Relaxed structures: P-3m1 TiS2(0001) on Ia-3 Tm2O3(110)

15 cells of TiS2(0001) on 2 of Tm2O3(110), with [4-510] along [1-1-1]; the film is strained by +1.2% and −0.8% in the plane and +0.1% along its normal. The learned potential PET-MAD placed the film on the substrate, for up to three pairs of terminations. DFT then relaxed up to 6 Å on each side of the interface, with the rest of the substrate held and the rest of the film rigid, and the same atoms of each slab alone.

The interface (120 O, 120 S, 60 Ti and 80 Tm atoms), relaxed in r2SCAN+rVV10:
380
Lattice="8.9741 0 0 2.9914 16.9217 0 0 0 53.76" pbc="T T F"
O 0.817 4.177 6.941
O 6.799 12.638 6.941
O 3.781 2.333 6.995
O 9.764 10.794 6.995
Tm 4.268 0.216 7.105
O 6.545 5.836 7.141
Tm 10.25 8.677 7.105
O 3.553 14.296 7.141
O 2.389 6.799 7.163
O 8.371 15.26 7.163
Tm 1.495 2.155 7.29
Tm 4.523 6.399 7.349
Tm 7.478 10.616 7.29
Tm 10.506 14.86 7.349
O 8.277 1.856 7.507
Tm 7.717 4.062 7.501
O 5.285 10.317 7.507
Tm 4.726 12.523 7.501
O 2.241 0.004 7.561
O 8.224 8.464 7.561
Tm 1.675 5.228 8.677
Tm 7.657 13.688 8.677
O 5.128 0.747 8.99
O 3.954 5.115 8.958
Tm 7.314 7.125 9.024
O 5.145 7.646 8.953
O 2.136 9.208 8.99
O 9.936 13.576 8.958
Tm 4.323 15.586 9.024
O 11.127 16.107 8.953
Tm 4.297 2.916 9.078
Tm 10.28 11.376 9.078
O 1.999 2.999 9.241
O 6.458 3.315 9.247
O 8.503 5.265 9.229
O 7.981 11.459 9.241
O 3.466 11.776 9.247
O 5.512 13.726 9.229
Tm 7.327 1.216 9.361
Tm 4.336 9.677 9.361
O 1.982 6.26 10.741
O 8.244 8.374 10.671
O 7.965 14.721 10.741
O 5.253 16.835 10.671
Tm 4.284 6.454 10.78
Tm 10.266 14.915 10.78
O 8.518 2.254 10.945
O 5.526 10.715 10.945
Tm 7.494 4.241 11.01
Tm 10.467 8.455 11.021
Tm 4.503 12.702 11.01
Tm 7.476 16.916 11.021
O 6.456 6.208 11.08
O 3.464 14.668 11.08
Tm 1.702 2.003 11.239
O 3.986 2.202 11.225
Tm 7.685 10.464 11.239
O 9.969 10.663 11.225
O 6.715 0.06 11.34
O 3.724 8.521 11.34
Tm 7.676 7.263 12.673
Tm 4.685 15.724 12.673
O 6.439 3.17 12.751
O 8.518 5.144 12.836
O 3.972 5.47 12.759
O 3.448 11.631 12.751
O 5.526 13.605 12.836
O 9.955 13.931 12.759
Tm 7.676 1.337 12.915
Tm 1.694 5.568 12.915
Tm 4.685 9.798 12.915
Tm 7.676 14.029 12.915
O 2.01 3.399 12.995
O 7.993 11.86 12.995
O 0.842 0.782 13.08
O 9.816 7.684 13.072
O 6.825 9.243 13.08
O 6.825 16.145 13.072
Tm 4.289 3.313 13.158
Tm 10.272 11.774 13.158
O 3.834 8.456 14.426
O 9.816 16.917 14.426
Tm 7.28 4.37 14.505
O 6.694 6.58 14.511
Tm 4.289 12.831 14.505
O 3.703 15.041 14.511
O 3.703 1.794 14.662
Tm 1.496 2.115 14.747
Tm 4.487 6.346 14.747
O 9.686 10.254 14.662
Tm 7.478 10.576 14.747
Tm 10.47 14.807 14.747
O 8.262 2.437 14.832
O 5.271 10.898 14.832
O 2.28 6.111 14.983
Tm 1.694 8.321 14.989
O 8.262 14.572 14.983
Tm 7.676 16.782 14.989
O 5.141 4.235 15.068
O 11.123 12.696 15.068
Tm 7.676 0.918 16.337
Tm 4.685 9.379 16.337
O 2.149 3.448 16.414
O 8.132 5.008 16.423
O 8.132 11.909 16.414
O 5.141 13.468 16.423
O 0.981 0.831 16.499
O 6.964 9.292 16.499
Tm 4.289 2.893 16.579
Tm 7.28 7.123 16.579
Tm 10.272 11.354 16.579
Tm 4.289 15.584 16.579
O 5.526 1.061 16.744
O 5.002 7.221 16.735
O 9.431 7.547 16.659
O 2.535 9.521 16.744
O 10.985 15.682 16.735
O 6.439 16.008 16.659
Tm 1.298 5.428 16.821
Tm 7.28 13.889 16.821
O 5.271 4.143 18.09
O 2.28 12.604 18.09
O 7.993 2.071 18.175
Tm 1.298 2.255 18.169
O 5.002 10.532 18.175
Tm 7.28 10.716 18.169
O 2.535 6.487 18.326
O 8.518 14.948 18.326
Tm 4.487 0 18.411
Tm 7.478 4.23 18.411
Tm 1.496 8.461 18.411
Tm 4.487 12.691 18.411
O 3.448 1.974 18.496
O 9.431 10.435 18.496
O 6.964 6.39 18.647
O 3.972 14.851 18.647
O 9.686 4.318 18.732
Tm 4.685 6.206 18.653
O 6.694 12.779 18.732
Tm 10.668 14.667 18.653
Tm 4.695 3.041 20.01
Tm 10.68 11.502 19.999
O 0.983 1.221 20.096
O 9.426 7.384 20.068
O 2.544 9.367 20.147
O 6.968 9.673 20.081
O 6.431 15.854 20.08
O 5.528 0.906 20.166
Tm 7.673 1.338 20.245
Tm 1.714 5.554 20.236
Tm 4.685 9.797 20.235
Tm 7.692 14.019 20.238
O 5.011 7.628 20.314
O 10.991 16.09 20.315
O 6.845 3.469 20.419
O 3.845 5.02 20.398
O 3.853 11.932 20.413
O 9.822 13.479 20.394
Tm 7.268 7.534 20.462
Tm 4.271 15.997 20.467
Tm 4.3 0.098 21.842
O 3.688 2.3 21.815
O 0.889 4.181 21.776
Tm 10.291 8.561 21.818
O 9.674 10.757 21.785
O 6.875 12.639 21.768
O 6.693 6.043 22.024
O 3.693 14.503 22.023
Tm 1.486 2.075 22.117
O 2.263 6.632 22.144
Tm 7.48 10.532 22.097
Tm 4.455 6.37 22.153
Tm 10.426 14.816 22.153
O 8.24 15.094 22.153
O 8.248 1.859 22.33
O 5.268 10.332 22.304
Tm 7.679 4.099 22.395
O 8.152 8.43 22.442
Tm 4.688 12.558 22.384
O 5.143 16.888 22.471
O 3.919 4.927 23.614
Tm 1.714 5.036 23.594
O 2.241 9.238 23.64
O 9.894 13.381 23.626
Tm 7.703 13.472 23.595
O 5.199 0.786 23.691
O 5.238 7.76 23.706
O 11.18 16.195 23.717
Tm 4.255 2.846 23.819
Tm 7.274 7.094 23.786
Tm 10.265 11.308 23.788
Tm 4.256 15.541 23.795
O 6.429 3.215 23.869
O 3.447 11.68 23.877
O 2.047 2.925 24.03
O 8.617 5.466 23.965
Tm 4.214 9.643 24.025
O 8.046 11.351 24.013
O 5.62 13.917 23.953
Tm 7.193 1.157 24.054
S 8.95 0.483 26.61
S 3.167 1.598 26.624
S 9.54 3.843 26.621
S 3.764 4.968 26.638
S 6.936 6.097 26.626
S 10.135 7.232 26.617
S 7.53 9.481 26.611
S 10.725 10.609 26.643
S 4.946 11.735 26.616
S 8.137 12.876 26.625
S 11.337 14.009 26.606
S 5.552 15.149 26.632
S 8.751 16.269 26.615
S 6.355 2.709 26.66
S 4.338 8.35 26.66
Ti 7.65 4.211 28.043
Ti 1.816 5.346 28.015
Ti 8.19 7.614 28.041
Ti 8.798 10.992 28.047
Ti 3.034 12.153 28.037
Ti 6.228 13.247 28.018
Ti 9.419 14.396 28.021
Ti 3.624 15.503 28.038
Ti 6.824 16.646 28.049
Ti 7.001 0.845 28.069
Ti 1.252 1.989 28.057
Ti 4.418 3.102 28.052
Ti 5.017 6.448 28.065
Ti 2.416 8.715 28.08
Ti 5.605 9.883 28.054
S 1.888 0.107 29.436
S 8.285 2.35 29.447
S 2.496 3.482 29.449
S 5.694 4.61 29.442
S 8.873 5.74 29.438
S 3.073 6.862 29.445
S 6.273 7.991 29.444
S 9.451 9.129 29.441
S 3.674 10.26 29.441
S 6.874 11.389 29.435
S 10.065 12.511 29.422
S 4.29 13.645 29.427
S 7.477 14.764 29.425
S 10.673 15.892 29.444
S 5.082 1.218 29.463
S 8.934 0.48 32.368
S 3.151 1.609 32.368
S 6.342 2.737 32.368
S 9.533 3.865 32.368
S 3.749 4.993 32.368
S 6.94 6.121 32.368
S 10.131 7.249 32.368
S 4.348 8.377 32.368
S 7.538 9.505 32.368
S 10.729 10.633 32.368
S 4.946 11.761 32.368
S 8.136 12.89 32.368
S 11.327 14.018 32.368
S 5.544 15.146 32.368
S 8.735 16.274 32.368
Ti 7.004 0.862 33.773
Ti 1.221 1.99 33.773
Ti 4.411 3.118 33.773
Ti 7.602 4.246 33.773
Ti 1.819 5.374 33.773
Ti 5.01 6.503 33.773
Ti 8.2 7.631 33.773
Ti 2.417 8.759 33.773
Ti 5.608 9.887 33.773
Ti 8.799 11.015 33.773
Ti 3.015 12.143 33.773
Ti 6.206 13.271 33.773
Ti 9.397 14.399 33.773
Ti 3.614 15.527 33.773
Ti 6.804 16.655 33.773
S 1.885 0.116 35.177
S 5.076 1.244 35.177
S 8.267 2.373 35.177
S 2.483 3.501 35.177
S 5.674 4.629 35.177
S 8.865 5.757 35.177
S 3.082 6.885 35.177
S 6.272 8.013 35.177
S 9.463 9.141 35.177
S 3.68 10.269 35.177
S 6.871 11.397 35.177
S 10.061 12.525 35.177
S 4.278 13.654 35.177
S 7.469 14.782 35.177
S 10.66 15.91 35.177
S 8.934 0.48 38.097
S 3.151 1.609 38.097
S 6.342 2.737 38.097
S 9.533 3.865 38.097
S 3.749 4.993 38.097
S 6.94 6.121 38.097
S 10.131 7.249 38.097
S 4.348 8.377 38.097
S 7.538 9.505 38.097
S 10.729 10.633 38.097
S 4.946 11.761 38.097
S 8.136 12.89 38.097
S 11.327 14.018 38.097
S 5.544 15.146 38.097
S 8.735 16.274 38.097
Ti 7.004 0.862 39.502
Ti 1.221 1.99 39.502
Ti 4.411 3.118 39.502
Ti 7.602 4.246 39.502
Ti 1.819 5.374 39.502
Ti 5.01 6.503 39.502
Ti 8.2 7.631 39.502
Ti 2.417 8.759 39.502
Ti 5.608 9.887 39.502
Ti 8.799 11.015 39.502
Ti 3.015 12.143 39.502
Ti 6.206 13.271 39.502
Ti 9.397 14.399 39.502
Ti 3.614 15.527 39.502
Ti 6.804 16.655 39.502
S 1.885 0.116 40.906
S 5.076 1.244 40.906
S 8.267 2.373 40.906
S 2.483 3.501 40.906
S 5.674 4.629 40.906
S 8.865 5.757 40.906
S 3.082 6.885 40.906
S 6.272 8.013 40.906
S 9.463 9.141 40.906
S 3.68 10.269 40.906
S 6.871 11.397 40.906
S 10.061 12.525 40.906
S 4.278 13.654 40.906
S 7.469 14.782 40.906
S 10.66 15.91 40.906
S 8.923 0.505 43.814
S 3.139 1.633 43.814
S 6.33 2.762 43.814
S 9.521 3.89 43.814
S 3.738 5.018 43.814
S 6.928 6.146 43.814
S 10.119 7.274 43.814
S 4.336 8.402 43.814
S 7.527 9.53 43.814
S 10.718 10.658 43.814
S 4.934 11.786 43.814
S 8.125 12.915 43.814
S 11.316 14.043 43.814
S 5.532 15.171 43.814
S 8.723 16.299 43.814
Ti 6.995 0.894 45.215
Ti 1.211 2.022 45.215
Ti 4.402 3.15 45.215
Ti 7.593 4.278 45.215
Ti 1.81 5.406 45.215
Ti 5 6.534 45.215
Ti 8.191 7.662 45.215
Ti 2.408 8.79 45.215
Ti 5.599 9.918 45.215
Ti 8.79 11.047 45.215
Ti 3.006 12.175 45.215
Ti 6.197 13.303 45.215
Ti 9.388 14.431 45.215
Ti 3.604 15.559 45.215
Ti 6.795 16.687 45.215
S 1.874 0.142 46.622
S 5.065 1.27 46.622
S 8.255 2.398 46.622
S 2.472 3.526 46.622
S 5.663 4.654 46.622
S 8.854 5.782 46.622
S 3.07 6.911 46.622
S 6.261 8.039 46.622
S 9.452 9.167 46.622
S 3.668 10.295 46.622
S 6.859 11.423 46.622
S 10.05 12.551 46.622
S 4.267 13.679 46.622
S 7.458 14.807 46.622
S 10.648 15.935 46.622

The strained slab of P-3m1 TiS2(0001) alone (120 S and 60 Ti atoms), relaxed in r2SCAN+rVV10:
180
Lattice="8.9741 0 0 2.9914 16.9217 0 0 0 33.6" pbc="T T F"
S 8.956 0.412 6.814
S 3.173 1.54 6.814
S 6.363 2.668 6.814
S 9.554 3.796 6.814
S 3.771 4.924 6.814
S 6.962 6.053 6.814
S 10.153 7.181 6.814
S 4.369 8.309 6.814
S 7.56 9.437 6.814
S 10.751 10.565 6.814
S 4.968 11.693 6.814
S 8.158 12.821 6.814
S 11.349 13.949 6.814
S 5.566 15.077 6.814
S 8.757 16.206 6.814
Ti 7.027 0.794 8.221
Ti 1.244 1.922 8.221
Ti 4.435 3.05 8.221
Ti 7.625 4.178 8.221
Ti 1.842 5.306 8.221
Ti 5.033 6.434 8.221
Ti 8.224 7.562 8.221
Ti 2.44 8.69 8.221
Ti 5.631 9.819 8.221
Ti 8.822 10.947 8.221
Ti 3.039 12.075 8.221
Ti 6.229 13.203 8.221
Ti 9.42 14.331 8.221
Ti 3.637 15.459 8.221
Ti 6.828 16.587 8.221
S 1.907 0.048 9.621
S 5.098 1.176 9.621
S 8.289 2.304 9.621
S 2.505 3.433 9.621
S 5.696 4.561 9.621
S 8.887 5.689 9.621
S 3.103 6.817 9.621
S 6.294 7.945 9.621
S 9.485 9.073 9.621
S 3.702 10.201 9.621
S 6.893 11.329 9.621
S 10.083 12.457 9.621
S 4.3 13.585 9.621
S 7.491 14.714 9.621
S 10.682 15.842 9.621
S 8.945 0.441 12.531
S 3.162 1.569 12.531
S 6.353 2.698 12.531
S 9.544 3.826 12.531
S 3.76 4.954 12.531
S 6.951 6.082 12.531
S 10.142 7.21 12.531
S 4.359 8.338 12.531
S 7.549 9.466 12.531
S 10.74 10.594 12.531
S 4.957 11.723 12.531
S 8.148 12.851 12.531
S 11.338 13.979 12.531
S 5.555 15.107 12.531
S 8.746 16.235 12.531
Ti 7.015 0.823 13.937
Ti 1.232 1.951 13.937
Ti 4.423 3.079 13.937
Ti 7.613 4.207 13.937
Ti 1.83 5.335 13.937
Ti 5.021 6.463 13.937
Ti 8.212 7.592 13.937
Ti 2.428 8.72 13.937
Ti 5.619 9.848 13.937
Ti 8.81 10.976 13.937
Ti 3.027 12.104 13.937
Ti 6.217 13.232 13.937
Ti 9.408 14.36 13.937
Ti 3.625 15.488 13.937
Ti 6.816 16.616 13.937
S 1.896 0.077 15.341
S 5.087 1.205 15.341
S 8.278 2.333 15.341
S 2.494 3.462 15.341
S 5.685 4.59 15.341
S 8.876 5.718 15.341
S 3.093 6.846 15.341
S 6.284 7.974 15.341
S 9.474 9.102 15.341
S 3.691 10.23 15.341
S 6.882 11.358 15.341
S 10.073 12.486 15.341
S 4.289 13.615 15.341
S 7.48 14.743 15.341
S 10.671 15.871 15.341
S 8.945 0.441 18.26
S 3.162 1.569 18.26
S 6.353 2.698 18.26
S 9.544 3.826 18.26
S 3.76 4.954 18.26
S 6.951 6.082 18.26
S 10.142 7.21 18.26
S 4.359 8.338 18.26
S 7.549 9.466 18.26
S 10.74 10.594 18.26
S 4.957 11.723 18.26
S 8.148 12.851 18.26
S 11.338 13.979 18.26
S 5.555 15.107 18.26
S 8.746 16.235 18.26
Ti 7.015 0.823 19.666
Ti 1.232 1.951 19.666
Ti 4.423 3.079 19.666
Ti 7.613 4.207 19.666
Ti 1.83 5.335 19.666
Ti 5.021 6.463 19.666
Ti 8.212 7.592 19.666
Ti 2.428 8.72 19.666
Ti 5.619 9.848 19.666
Ti 8.81 10.976 19.666
Ti 3.027 12.104 19.666
Ti 6.217 13.232 19.666
Ti 9.408 14.36 19.666
Ti 3.625 15.488 19.666
Ti 6.816 16.616 19.666
S 1.896 0.077 21.07
S 5.087 1.205 21.07
S 8.278 2.333 21.07
S 2.494 3.462 21.07
S 5.685 4.59 21.07
S 8.876 5.718 21.07
S 3.093 6.846 21.07
S 6.284 7.974 21.07
S 9.474 9.102 21.07
S 3.691 10.23 21.07
S 6.882 11.358 21.07
S 10.073 12.486 21.07
S 4.289 13.615 21.07
S 7.48 14.743 21.07
S 10.671 15.871 21.07
S 8.934 0.466 23.977
S 3.151 1.594 23.977
S 6.341 2.723 23.977
S 9.532 3.851 23.977
S 3.749 4.979 23.977
S 6.94 6.107 23.977
S 10.13 7.235 23.977
S 4.347 8.363 23.977
S 7.538 9.491 23.977
S 10.729 10.619 23.977
S 4.945 11.747 23.977
S 8.136 12.876 23.977
S 11.327 14.004 23.977
S 5.544 15.132 23.977
S 8.734 16.26 23.977
Ti 7.006 0.855 25.379
Ti 1.223 1.983 25.379
Ti 4.413 3.111 25.379
Ti 7.604 4.239 25.379
Ti 1.821 5.367 25.379
Ti 5.012 6.495 25.379
Ti 8.203 7.623 25.379
Ti 2.419 8.751 25.379
Ti 5.61 9.88 25.379
Ti 8.801 11.008 25.379
Ti 3.018 12.136 25.379
Ti 6.208 13.264 25.379
Ti 9.399 14.392 25.379
Ti 3.616 15.52 25.379
Ti 6.806 16.648 25.379
S 1.885 0.103 26.786
S 5.076 1.231 26.786
S 8.267 2.359 26.786
S 2.483 3.487 26.786
S 5.674 4.615 26.786
S 8.865 5.743 26.786
S 3.081 6.872 26.786
S 6.272 8 26.786
S 9.463 9.128 26.786
S 3.68 10.256 26.786
S 6.87 11.384 26.786
S 10.061 12.512 26.786
S 4.278 13.64 26.786
S 7.469 14.768 26.786
S 10.66 15.896 26.786

The interface (120 O, 120 S, 60 Ti and 80 Tm atoms), relaxed in r2SCAN+rVV10:
380
Lattice="8.9741 0 0 2.9914 16.9217 0 0 0 53.76" pbc="T T F"
O 5.285 7.803 6.948
O 11.268 16.264 6.948
O 5.024 0.738 6.976
Tm 1.668 5.014 6.978
O 3.837 5.029 7.005
O 2.033 9.199 6.976
Tm 7.651 13.475 6.978
O 9.82 13.489 7.005
Tm 4.261 2.841 7.184
O 8.504 5.386 7.153
Tm 7.272 7.145 7.228
Tm 10.244 11.302 7.184
O 5.513 13.846 7.153
Tm 4.281 15.605 7.228
O 1.955 2.964 7.288
O 7.938 11.425 7.288
Tm 7.169 1.152 7.401
O 6.354 3.212 7.364
Tm 4.177 9.613 7.401
O 3.363 11.673 7.364
Tm 4.294 6.427 8.608
Tm 10.277 14.888 8.608
O 8.22 8.384 8.659
O 5.229 16.845 8.659
O 1.958 6.209 8.757
O 7.941 14.67 8.757
O 8.48 2.21 8.925
Tm 7.494 4.199 8.892
O 5.489 10.671 8.925
Tm 4.503 12.66 8.892
O 6.466 6.216 9.023
Tm 10.443 8.436 8.962
O 3.474 14.677 9.023
Tm 7.452 16.897 8.962
O 6.672 0.063 9.283
Tm 1.652 2.002 9.259
O 3.959 2.175 9.253
O 3.68 8.523 9.283
Tm 7.634 10.462 9.259
O 9.941 10.636 9.253
O 6.459 3.179 10.725
O 4.008 5.509 10.7
Tm 7.65 7.247 10.666
O 3.468 11.639 10.725
O 9.991 13.97 10.7
Tm 4.659 15.708 10.666
O 8.499 5.143 10.801
O 5.508 13.604 10.801
Tm 7.643 1.317 10.883
Tm 1.699 5.575 10.908
Tm 4.652 9.778 10.883
Tm 7.681 14.036 10.908
O 2.008 3.395 10.991
O 9.806 7.704 11.044
O 7.99 11.856 10.991
O 6.814 16.165 11.044
O 0.826 0.785 11.067
Tm 4.305 3.314 11.132
O 6.809 9.246 11.067
Tm 10.288 11.775 11.132
O 3.834 8.456 12.477
O 9.816 16.917 12.477
Tm 7.28 4.37 12.556
O 6.694 6.58 12.562
Tm 4.289 12.831 12.556
O 3.703 15.041 12.562
O 3.703 1.794 12.714
O 9.686 10.254 12.714
Tm 1.496 2.115 12.799
Tm 4.487 6.346 12.799
Tm 7.478 10.576 12.799
Tm 10.47 14.807 12.799
O 8.262 2.437 12.883
O 5.271 10.898 12.883
O 2.28 6.111 13.035
Tm 1.694 8.321 13.041
O 8.262 14.572 13.035
Tm 7.676 16.782 13.041
O 5.141 4.235 13.12
O 11.123 12.696 13.12
Tm 7.676 0.918 14.388
Tm 4.685 9.379 14.388
O 2.149 3.448 14.466
O 8.132 5.008 14.474
O 8.132 11.909 14.466
O 5.141 13.468 14.474
O 0.981 0.831 14.551
Tm 4.289 2.893 14.63
Tm 7.28 7.123 14.63
O 6.964 9.292 14.551
Tm 10.272 11.354 14.63
Tm 4.289 15.584 14.63
O 9.431 7.547 14.71
O 6.439 16.008 14.71
O 5.526 1.061 14.795
O 5.002 7.221 14.787
O 2.535 9.521 14.795
O 10.985 15.682 14.787
Tm 1.298 5.428 14.873
Tm 7.28 13.889 14.873
O 5.271 4.143 16.141
O 2.28 12.604 16.141
O 7.993 2.071 16.226
Tm 1.298 2.255 16.22
O 5.002 10.532 16.226
Tm 7.28 10.716 16.22
O 2.535 6.487 16.377
O 8.518 14.948 16.377
Tm 4.487 0 16.462
O 3.448 1.974 16.547
Tm 7.478 4.23 16.462
Tm 1.496 8.461 16.462
O 9.431 10.435 16.547
Tm 4.487 12.691 16.462
Tm 4.685 6.206 16.705
O 6.964 6.39 16.698
Tm 10.668 14.667 16.705
O 3.972 14.851 16.698
O 9.686 4.318 16.783
O 6.694 12.779 16.783
O 0.981 1.24 18.138
Tm 4.685 3.033 18.052
O 9.431 7.4 18.129
O 6.964 9.701 18.138
Tm 10.668 11.494 18.052
O 6.439 15.861 18.129
O 5.526 0.913 18.214
O 2.535 9.374 18.214
Tm 7.676 1.337 18.294
Tm 1.694 5.568 18.294
Tm 4.685 9.798 18.294
Tm 7.676 14.029 18.294
O 5.002 7.63 18.374
O 10.985 16.091 18.374
O 6.825 3.453 18.45
O 3.833 5.012 18.459
Tm 7.28 7.543 18.536
O 3.833 11.914 18.45
O 9.816 13.473 18.459
Tm 4.289 16.004 18.536
O 0.821 4.242 19.805
O 6.808 12.694 19.808
Tm 4.283 0.151 19.889
O 3.703 2.353 19.883
Tm 10.257 8.61 19.887
O 9.681 10.812 19.892
Tm 1.495 2.113 20.111
O 6.682 6.035 20.069
Tm 4.481 6.36 20.12
Tm 7.469 10.57 20.124
O 3.702 14.492 20.065
Tm 10.472 14.821 20.125
O 2.276 6.683 20.191
O 8.26 15.14 20.195
O 8.261 1.891 20.373
Tm 7.681 4.091 20.351
O 5.258 10.34 20.381
Tm 4.691 12.554 20.35
O 2.137 0.002 20.453
O 8.112 8.453 20.451
Tm 1.705 5.187 21.717
Tm 7.694 13.656 21.73
O 5.171 0.828 21.787
O 3.946 5.092 21.849
O 5.091 7.684 21.849
O 2.144 9.274 21.811
O 9.934 13.545 21.848
O 11.102 16.153 21.828
Tm 4.312 2.938 21.961
Tm 7.234 7.125 22.046
Tm 10.271 11.395 21.971
O 2.03 3.009 22.071
O 6.485 3.337 22.091
O 8.004 11.465 22.094
O 3.469 11.794 22.083
O 5.517 13.749 22.147
Tm 4.266 15.592 22.053
O 8.502 5.295 22.151
Tm 7.339 1.237 22.324
Tm 4.322 9.693 22.324
O 2.277 0.003 23.418
O 1.999 6.41 23.444
O 8.209 8.494 23.387
Tm 4.225 6.559 23.503
O 8.008 14.869 23.462
Tm 10.23 15.039 23.504
Tm 4.521 0.054 23.689
O 8.626 2.396 23.711
Tm 7.515 4.275 23.683
Tm 10.449 8.494 23.692
O 5.609 10.856 23.668
Tm 4.496 12.732 23.665
O 6.264 5.969 23.786
O 3.295 14.456 23.78
Tm 1.782 1.957 23.874
O 3.927 2.204 23.947
Tm 7.726 10.426 23.904
O 9.89 10.648 23.982
O 6.65 0.109 24.056
O 3.617 8.556 24.087
S 4.618 0.389 26.619
S 7.804 1.519 26.587
S 2.036 2.658 26.624
S 5.22 3.782 26.568
S 8.431 4.9 26.558
S 2.659 6.046 26.583
S 5.845 7.183 26.594
S 9.043 8.309 26.584
S 3.269 9.429 26.612
S 6.454 10.554 26.625
S 9.623 11.686 26.624
S 3.845 12.799 26.594
S 7.024 13.928 26.601
S 10.205 15.053 26.586
S 4.43 16.194 26.596
Ti 2.688 0.76 28.045
Ti 5.918 1.906 27.996
Ti 9.039 3.02 28.02
Ti 3.341 4.177 28.019
Ti 6.471 5.325 27.97
Ti 9.736 6.423 28.001
Ti 3.915 7.583 27.996
Ti 7.124 8.668 28.031
Ti 10.323 9.829 28.004
Ti 4.495 10.909 28.029
Ti 7.707 12.065 28.048
Ti 10.864 13.188 28.016
Ti 5.102 14.323 28.018
Ti 8.283 15.437 28.019
Ti 11.483 16.584 27.982
S 6.549 0.032 29.398
S 0.759 1.162 29.413
S 3.962 2.298 29.4
S 7.146 3.436 29.397
S 1.367 4.549 29.383
S 4.58 5.678 29.404
S 7.777 6.789 29.382
S 1.979 7.922 29.405
S 5.188 9.061 29.416
S 8.378 10.178 29.43
S 2.583 11.337 29.421
S 5.757 12.45 29.424
S 8.956 13.588 29.431
S 3.158 14.704 29.399
S 6.353 15.822 29.422
S 4.622 0.433 32.337
S 7.813 1.561 32.337
S 2.029 2.689 32.337
S 5.22 3.817 32.337
S 8.411 4.945 32.337
S 2.628 6.074 32.337
S 5.818 7.202 32.337
S 9.009 8.33 32.337
S 3.226 9.458 32.337
S 6.417 10.586 32.337
S 9.607 11.714 32.337
S 3.824 12.842 32.337
S 7.015 13.97 32.337
S 10.206 15.098 32.337
S 4.423 16.227 32.337
Ti 2.692 0.815 33.743
Ti 5.882 1.943 33.743
Ti 9.073 3.071 33.743
Ti 3.29 4.199 33.743
Ti 6.481 5.327 33.743
Ti 9.671 6.455 33.743
Ti 3.888 7.583 33.743
Ti 7.079 8.711 33.743
Ti 10.27 9.839 33.743
Ti 4.486 10.967 33.743
Ti 7.677 12.096 33.743
Ti 10.868 13.224 33.743
Ti 5.085 14.352 33.743
Ti 8.275 15.48 33.743
Ti 11.466 16.608 33.743
S 6.547 0.069 35.146
S 0.764 1.197 35.146
S 3.954 2.325 35.146
S 7.145 3.453 35.146
S 1.362 4.581 35.146
S 4.553 5.709 35.146
S 7.743 6.838 35.146
S 1.96 7.966 35.146
S 5.151 9.094 35.146
S 8.342 10.222 35.146
S 2.558 11.35 35.146
S 5.749 12.478 35.146
S 8.94 13.606 35.146
S 3.156 14.734 35.146
S 6.347 15.862 35.146
S 4.622 0.433 38.066
S 7.813 1.561 38.066
S 2.029 2.689 38.066
S 5.22 3.817 38.066
S 8.411 4.945 38.066
S 2.628 6.074 38.066
S 5.818 7.202 38.066
S 9.009 8.33 38.066
S 3.226 9.458 38.066
S 6.417 10.586 38.066
S 9.607 11.714 38.066
S 3.824 12.842 38.066
S 7.015 13.97 38.066
S 10.206 15.098 38.066
S 4.423 16.227 38.066
Ti 2.692 0.815 39.471
Ti 5.882 1.943 39.471
Ti 9.073 3.071 39.471
Ti 3.29 4.199 39.471
Ti 6.481 5.327 39.471
Ti 9.671 6.455 39.471
Ti 3.888 7.583 39.471
Ti 7.079 8.711 39.471
Ti 10.27 9.839 39.471
Ti 4.486 10.967 39.471
Ti 7.677 12.096 39.471
Ti 10.868 13.224 39.471
Ti 5.085 14.352 39.471
Ti 8.275 15.48 39.471
Ti 11.466 16.608 39.471
S 6.547 0.069 40.875
S 0.764 1.197 40.875
S 3.954 2.325 40.875
S 7.145 3.453 40.875
S 1.362 4.581 40.875
S 4.553 5.709 40.875
S 7.743 6.838 40.875
S 1.96 7.966 40.875
S 5.151 9.094 40.875
S 8.342 10.222 40.875
S 2.558 11.35 40.875
S 5.749 12.478 40.875
S 8.94 13.606 40.875
S 3.156 14.734 40.875
S 6.347 15.862 40.875
S 4.61 0.458 43.783
S 7.801 1.586 43.783
S 2.018 2.714 43.783
S 5.209 3.842 43.783
S 8.399 4.97 43.783
S 2.616 6.098 43.783
S 5.807 7.226 43.783
S 8.998 8.355 43.783
S 3.214 9.483 43.783
S 6.405 10.611 43.783
S 9.596 11.739 43.783
S 3.813 12.867 43.783
S 7.003 13.995 43.783
S 10.194 15.123 43.783
S 4.411 16.251 43.783
Ti 2.682 0.846 45.184
Ti 5.873 1.974 45.184
Ti 9.064 3.102 45.184
Ti 3.281 4.231 45.184
Ti 6.472 5.359 45.184
Ti 9.662 6.487 45.184
Ti 3.879 7.615 45.184
Ti 7.07 8.743 45.184
Ti 10.261 9.871 45.184
Ti 4.477 10.999 45.184
Ti 7.668 12.127 45.184
Ti 10.859 13.255 45.184
Ti 5.075 14.383 45.184
Ti 8.266 15.512 45.184
Ti 11.457 16.64 45.184
S 6.535 0.094 46.592
S 0.752 1.222 46.592
S 3.943 2.351 46.592
S 7.134 3.479 46.592
S 1.35 4.607 46.592
S 4.541 5.735 46.592
S 7.732 6.863 46.592
S 1.949 7.991 46.592
S 5.139 9.119 46.592
S 8.33 10.247 46.592
S 2.547 11.376 46.592
S 5.738 12.504 46.592
S 8.928 13.632 46.592
S 3.145 14.76 46.592
S 6.336 15.888 46.592
